Relaxed structures from a DFT study of an interstitial N2 molecule in amorphous In-Ga-Zn oxide (In:Ga:Zn = 2:1:2)

They can include metastable forms and reference structures, such as a clean host or a free molecule. Learned potentials proposed many of the starting structures, and made any amorphous part.

A periodic cell (Ga14In28N2O91Zn28), relaxed in r2SCAN:
163
Lattice="12.6937 0 0 0 12.6937 0 0 0 12.6937" pbc="T T T"
N 10 4.866 0.056
O 9.998 0.356 0.196
In 10.46 9.108 0.232
N 9.262 5.636 0.306
Zn 6.834 10.012 0.3
Zn 12.478 4.181 0.435
O 8.797 10.555 0.419
O 3.922 6.382 0.452
Ga 5.691 6.663 0.472
O 6.973 8.136 0.488
O 0.369 12.531 0.636
O 2.777 1.778 1.232
In 2.82 4.744 1.195
O 1.929 8.669 1.289
In 1.132 10.622 1.251
Ga 4.62 2.04 1.353
O 5.867 11.328 1.38
In 11.542 1.13 1.515
O 4.72 3.85 1.576
Ga 9.104 11.984 1.567
In 12.579 7.441 1.7
In 8.083 2.837 1.805
O 11.971 9.76 1.776
O 10.043 7.89 1.905
O 11.999 5.089 1.991
O 7.967 0.762 2.101
In 8.162 7.162 2.093
O 6.278 6.234 2.188
O 1.719 6.341 2.189
O 10.131 2.729 2.289
In 4.141 10.766 2.426
O 4.392 8.749 2.619
O 5.16 0.993 2.749
O 10.589 12.202 2.747
Ga 2.789 7.778 2.798
O 2.237 11.357 2.898
Ga 6.536 12.348 2.888
O 2.2 3.808 3.049
In 1.957 1.756 3.118
Ga 10.688 4.316 3.06
O 12.648 1.582 3.211
O 9.296 5.545 3.21
O 8.106 11.306 3.166
O 7.206 3.713 3.363
In 5.298 4.714 3.447
Zn 11.327 10.405 3.493
In 0.848 5.213 3.746
O 12.293 7.134 3.746
O 7.538 8.343 3.703
O 3.846 6.421 3.915
Zn 10.35 7.242 3.895
In 5.62 7.7 3.961
In 9.242 0.504 4.069
O 5.233 11.471 4.133
O 2.032 8.555 4.404
O 11.839 4.134 4.588
O 10.273 9.085 4.683
In 8.418 9.931 4.672
Zn 1.89 10.671 4.71
In 4.727 0.805 4.84
O 7.224 0.867 4.806
O 4.932 3.015 4.803
O 2.646 0.971 4.92
Zn 11.963 2.11 4.935
Zn 8.241 5.368 4.946
Zn 6.899 2.782 5.005
O 6.375 5.902 4.989
O 12.595 10.557 5.022
O 10.036 2.082 5.097
Zn 0.094 8.515 5.057
O 1.256 5.734 5.743
O 9.897 6.183 5.67
O 9.541 11.882 5.695
In 3 7.249 5.842
O 4.929 8.32 5.963
O 7.139 10.503 6.175
O 12.652 0.864 6.303
O 7.939 3.801 6.291
O 2.989 10.878 6.262
Zn 4.079 3.707 6.354
In 11.791 5.432 6.359
In 5.014 10.5 6.379
Ga 1.708 1.396 6.471
Ga 9.487 2.841 6.632
O 11.981 7.616 6.576
In 11.457 11.59 6.583
In 7.56 12.573 6.632
O 5.344 0.005 6.697
O 2.119 3.187 6.694
Zn 6.117 6.843 6.706
In 9.952 7.86 6.93
O 3.683 5.545 7.02
O 7.835 7.836 7.095
O 10.812 3.811 7.415
Ga 1.907 4.899 7.408
O 2.046 8.194 7.507
O 5.095 2.739 7.694
O 8.527 1.661 7.768
O 9.96 9.749 7.829
Zn 2.075 10.237 7.822
Zn 4.358 0.928 8.103
In 7.814 9.703 8.123
O 0.22 10.848 8.08
O 2.293 0.85 8.163
O 6.405 5.549 8.165
O 0.382 5.601 8.25
Zn 0.333 7.606 8.166
In 6.952 3.461 8.254
O 8.099 11.84 8.516
O 10.999 12.509 8.547
O 5.822 10.534 8.557
Zn 0.434 12.664 8.747
O 9.843 6.521 8.83
Zn 7.872 6.651 8.827
Ga 9.451 0.629 9.072
O 2.659 4.482 9.237
In 4.587 5.294 9.211
Zn 11.276 10.172 9.213
Zn 2.111 2.539 9.309
Zn 2.766 7.967 9.307
In 10.389 4.285 9.383
O 4.53 7.306 9.421
O 3.106 9.944 9.468
O 12.022 8.329 9.648
O 5.444 0.666 9.71
O 8.334 4.142 9.664
O 7.247 8.396 9.746
O 0.319 3.193 9.768
Ga 6.681 12.009 9.761
In 5.249 9.176 10.076
O 10.343 2.128 10.191
O 5.574 3.642 10.274
In 0.971 5.194 10.416
Ga 10.796 7.117 10.386
O 8.342 0.325 10.615
O 0.421 0.473 10.638
O 11.52 5.42 10.724
Ga 12.099 2.042 10.809
O 1.817 7.173 10.813
O 3.065 1.902 10.871
Ga 4.892 2.039 10.85
O 10.854 10.588 11.136
Zn 0.506 8.564 11.234
Zn 7.175 4.249 11.286
Zn 2.925 10.48 11.291
O 6.322 10.995 11.275
Zn 7.727 7.553 11.416
O 9.556 7.931 11.425
Zn 9.301 11.63 11.509
O 6.596 6 11.7
Zn 12.313 11.686 11.655
Zn 9.112 1.764 11.764
O 1.022 10.305 11.787
O 4.283 9.132 11.924
In 1.997 0.787 12.267
O 1.467 4.553 12.353
Zn 2.936 7.832 12.401
Zn 5.16 12.158 12.388
O 5.406 1.406 12.511
O 7.99 3.051 12.51
O 12.007 7.691 12.456
O 12.12 2.402 12.603
O 3.255 11.824 12.652

A periodic cell (Ga14In28N2O91Zn28), relaxed in HSE06:
163
Lattice="12.6937 0 0 0 12.6937 0 0 0 12.6937" pbc="T T T"
N 10.033 4.883 0.052
O 10 0.368 0.209
In 10.463 9.096 0.237
N 9.288 5.629 0.32
Zn 6.845 10.037 0.3
O 3.939 6.38 0.44
O 8.812 10.565 0.43
Zn 12.52 4.157 0.472
Ga 5.705 6.656 0.47
O 6.953 8.154 0.498
O 0.38 12.518 0.64
In 2.821 4.774 1.198
In 1.147 10.611 1.244
O 2.79 1.722 1.269
O 1.938 8.661 1.295
Ga 4.618 2.041 1.373
O 5.859 11.338 1.396
In 11.55 1.12 1.512
O 4.682 3.849 1.609
Ga 9.113 11.99 1.575
In 12.628 7.475 1.705
In 8.121 2.821 1.802
O 11.986 9.761 1.776
O 9.991 7.936 1.912
O 12.015 5.099 1.999
O 7.989 0.76 2.12
In 8.137 7.189 2.102
O 6.28 6.237 2.188
O 1.732 6.351 2.205
O 10.156 2.754 2.274
In 4.173 10.751 2.466
O 4.395 8.745 2.646
O 5.197 1.017 2.768
Ga 2.796 7.782 2.814
O 10.588 12.207 2.753
O 2.264 11.306 2.883
Ga 6.549 12.36 2.899
O 2.14 3.818 3.008
Ga 10.688 4.343 3.047
In 1.948 1.784 3.127
O 12.654 1.565 3.199
O 9.297 5.565 3.207
O 8.112 11.309 3.182
O 7.214 3.701 3.331
In 5.324 4.711 3.443
Zn 11.322 10.4 3.49
In 0.831 5.23 3.742
O 12.288 7.157 3.727
O 7.509 8.347 3.717
O 3.853 6.416 3.921
Zn 10.348 7.262 3.88
In 5.609 7.686 3.977
In 9.25 0.473 4.09
O 5.246 11.489 4.14
O 2.027 8.537 4.415
O 11.825 4.152 4.584
O 10.252 9.098 4.678
In 8.402 9.921 4.671
Zn 1.893 10.645 4.7
In 4.729 0.811 4.838
O 7.246 0.855 4.818
O 4.948 3.019 4.806
O 2.657 0.997 4.912
Zn 11.951 2.13 4.899
Zn 8.249 5.368 4.943
Zn 6.916 2.771 4.972
O 6.378 5.892 4.982
O 12.598 10.559 5.018
O 10.031 2.07 5.086
Zn 0.078 8.51 5.071
O 1.239 5.738 5.73
O 9.891 6.192 5.671
O 9.572 11.884 5.719
In 2.995 7.244 5.843
O 4.916 8.318 5.96
O 7.139 10.506 6.174
O 3.005 10.856 6.249
O 12.665 0.887 6.27
O 7.941 3.782 6.282
Zn 4.083 3.708 6.354
In 11.777 5.432 6.354
In 5.02 10.502 6.39
Ga 1.717 1.413 6.465
Ga 9.489 2.828 6.623
O 11.948 7.608 6.578
In 11.515 11.667 6.552
In 7.566 12.564 6.634
O 5.348 0.014 6.688
O 2.121 3.2 6.667
Zn 6.104 6.832 6.697
In 9.921 7.843 6.943
O 3.667 5.548 7.011
O 7.804 7.839 7.097
O 10.791 3.82 7.411
Ga 1.897 4.898 7.394
O 2.032 8.169 7.507
O 5.098 2.759 7.713
O 8.544 1.643 7.752
Zn 2.072 10.21 7.8
O 9.899 9.685 7.888
Zn 4.381 0.936 8.107
In 7.792 9.699 8.131
O 0.225 10.866 8.055
O 2.295 0.874 8.156
In 6.953 3.473 8.229
O 6.386 5.538 8.166
O 0.371 5.583 8.228
Zn 0.315 7.583 8.156
O 8.075 11.841 8.514
O 11.002 12.502 8.53
O 5.813 10.522 8.555
O 9.789 6.507 8.825
Zn 7.824 6.679 8.826
Zn 0.463 12.654 8.769
Ga 9.46 0.623 9.058
O 2.644 4.493 9.225
In 4.573 5.275 9.208
Zn 11.259 10.179 9.19
Zn 2.115 2.548 9.332
Zn 2.771 7.952 9.304
In 10.361 4.28 9.373
O 4.527 7.278 9.446
O 3.105 9.928 9.443
O 12.005 8.324 9.634
O 5.448 0.676 9.726
O 8.321 4.082 9.654
O 0.33 3.195 9.793
O 7.226 8.402 9.762
Ga 6.683 12.018 9.773
In 5.232 9.165 10.061
O 10.361 2.129 10.186
O 5.542 3.658 10.302
Ga 10.763 7.12 10.343
In 0.956 5.193 10.414
O 8.374 0.312 10.603
O 0.423 0.475 10.646
O 11.504 5.433 10.669
Ga 12.105 2.044 10.821
O 1.796 7.168 10.801
O 3.061 1.904 10.892
Ga 4.884 2.047 10.867
O 10.871 10.587 11.134
Zn 0.471 8.543 11.231
Zn 7.17 4.235 11.283
Zn 2.913 10.472 11.265
O 6.322 11.011 11.28
Zn 7.733 7.581 11.438
O 9.568 7.936 11.424
Zn 9.331 11.633 11.525
Zn 9.112 1.764 11.745
O 6.649 5.997 11.733
Zn 12.34 11.669 11.658
O 1.027 10.275 11.795
O 4.27 9.131 11.891
In 2 0.788 12.283
O 1.477 4.577 12.355
Zn 2.943 7.821 12.388
Zn 5.151 12.166 12.398
O 5.397 1.42 12.527
O 8.005 3.048 12.519
O 12.006 7.689 12.493
O 12.15 2.388 12.616
O 3.249 11.837 12.59
